Relaxed structures: V2MoO6

Films of V2MoO6 with (100) faces were cut to different thicknesses. Each has the bulk's composition, and bare surfaces. The in-plane lattice was held at the bulk's, and all atoms relaxed.

V2MoO6 (P42/mnm), relaxed in r2SCAN:
{"group": "P4_2/mnm", "cell": {"a": 4.662, "c": 8.31}, "sites": [["Mo", "2a", 0, 0, 0], ["O", "4f", 0.1991, 0.8009, 0.5], ["O", "8j", 0.212, 0.788, 0.1713], ["V", "4e", 0, 0, 0.3228]]}

The (100) surface of V2MoO6 (P42/mnm), 4.7 Å film, relaxed in r2SCAN:
18
Lattice="4.6623 0 0 0 8.3106 0 0 0 17.3146" pbc="T T F"
O 2.937 2.631 6.355
O 2.937 5.679 6.355
O 3.186 0 6.531
Mo 2.595 4.155 7.192
V 2.552 1.189 7.721
V 2.552 7.121 7.721
O 1.396 2.763 8.284
O 1.396 5.548 8.284
O 1.43 0 8.646
O 3.762 4.155 8.669
O 3.727 1.393 9.031
O 3.727 6.918 9.031
V 0.221 2.966 9.594
V 0.221 5.345 9.594
Mo 0.264 0 10.122
O 0.855 4.155 10.784
O 0.606 1.524 10.96
O 0.606 6.787 10.96

The (100) surface of V2MoO6 (P42/mnm), 4.7 Å film, relaxed in PBEsol:
18
Lattice="4.6627 0 0 0 8.2307 0 0 0 17.3146" pbc="T T F"
O 2.914 2.602 6.341
O 2.914 5.629 6.341
O 3.218 0 6.538
Mo 2.594 4.115 7.219
V 2.555 1.189 7.714
V 2.555 7.041 7.714
O 1.396 2.742 8.277
O 1.396 5.489 8.277
O 1.441 0 8.645
O 3.772 4.115 8.67
O 3.727 1.374 9.037
O 3.727 6.857 9.037
V 0.223 2.926 9.601
V 0.223 5.305 9.601
Mo 0.262 0 10.096
O 0.886 4.115 10.777
O 0.583 1.514 10.973
O 0.583 6.717 10.973

The (100) surface of V2MoO6 (P42/mnm), 7.0 Å film, spin-polarized, relaxed in r2SCAN:
27
Lattice="4.6623 0 0 0 8.3106 0 0 0 19.6458" pbc="T T F"
O 2.782 0 6.419
O 2.869 2.806 6.432
O 2.869 5.504 6.432
V 2.341 1.345 7.541
V 2.341 6.966 7.541
Mo 2.429 4.155 7.58
O 1.179 2.765 8.218
O 1.179 5.546 8.218
O 1.211 0 8.316
O 3.553 1.389 8.86
O 3.553 6.921 8.86
O 3.605 4.155 8.969
Mo 0 0 9.823
V 0 2.668 9.823
V 0 5.643 9.823
O 1.057 4.155 10.677
O 1.109 1.389 10.786
O 1.109 6.921 10.786
O 3.451 0 11.33
O 3.483 2.765 11.428
O 3.483 5.546 11.428
V 2.321 1.345 12.105
Mo 2.233 4.155 12.066
V 2.321 6.966 12.105
O 1.88 0 13.227
O 1.794 2.806 13.213
O 1.794 5.504 13.213

The (100) surface of V2MoO6 (P42/mnm), 7.0 Å film, spin-polarized, relaxed in PBEsol (doubtful):
27
Lattice="4.6627 0 0 0 8.2307 0 0 0 19.6458" pbc="T T F"
O 2.63 2.754 6.362
O 2.63 5.477 6.362
O 3.015 0 6.594
V 2.383 1.401 7.497
V 2.383 6.83 7.497
Mo 2.35 4.115 7.688
O 1.215 0 8.238
O 1.186 2.703 8.336
O 1.186 5.528 8.336
O 3.54 1.386 8.862
O 3.681 4.115 8.926
O 3.54 6.845 8.862
Mo 0 0 9.823
V 0 2.576 9.823
V 0 5.655 9.823
O 0.981 4.115 10.72
O 1.123 1.386 10.784
O 1.123 6.845 10.784
O 3.477 2.703 11.31
O 3.477 5.528 11.31
O 3.447 0 11.408
Mo 2.313 4.115 11.957
V 2.28 1.401 12.149
V 2.28 6.83 12.149
O 1.647 0 13.051
O 2.032 2.754 13.284
O 2.032 5.477 13.284

The (100) surface of V2MoO6 (P42/mnm), 9.3 Å film, spin-polarized, relaxed in r2SCAN:
36
Lattice="4.6623 0 0 0 8.3106 0 0 0 21.9771" pbc="T T F"
O 2.841 0 6.42
O 2.979 2.793 6.427
O 2.979 5.517 6.427
Mo 2.559 4.155 7.539
V 2.426 1.328 7.566
V 2.426 6.983 7.566
O 1.296 2.768 8.205
O 1.296 5.542 8.205
O 1.302 0 8.374
O 3.677 1.405 8.835
O 3.677 6.905 8.835
O 3.763 4.155 8.874
V 0.126 2.662 9.821
V 0.126 5.648 9.821
Mo 0.057 0 9.895
O 1.097 4.155 10.641
O 1.17 1.415 10.766
O 1.17 6.896 10.766
O 3.501 2.741 11.211
O 3.501 5.57 11.211
O 3.429 0 11.336
Mo 2.389 4.155 12.082
V 2.457 1.493 12.156
V 2.457 6.818 12.156
O 1.431 0 13.103
O 1.346 2.75 13.142
O 1.346 5.56 13.142
O 3.634 4.155 13.603
O 3.627 1.387 13.773
O 3.627 6.923 13.773
Mo 0.227 0 14.438
V 0.095 2.827 14.411
V 0.095 5.483 14.411
O 0.648 1.362 15.55
O 0.648 6.949 15.55
O 0.509 4.155 15.557
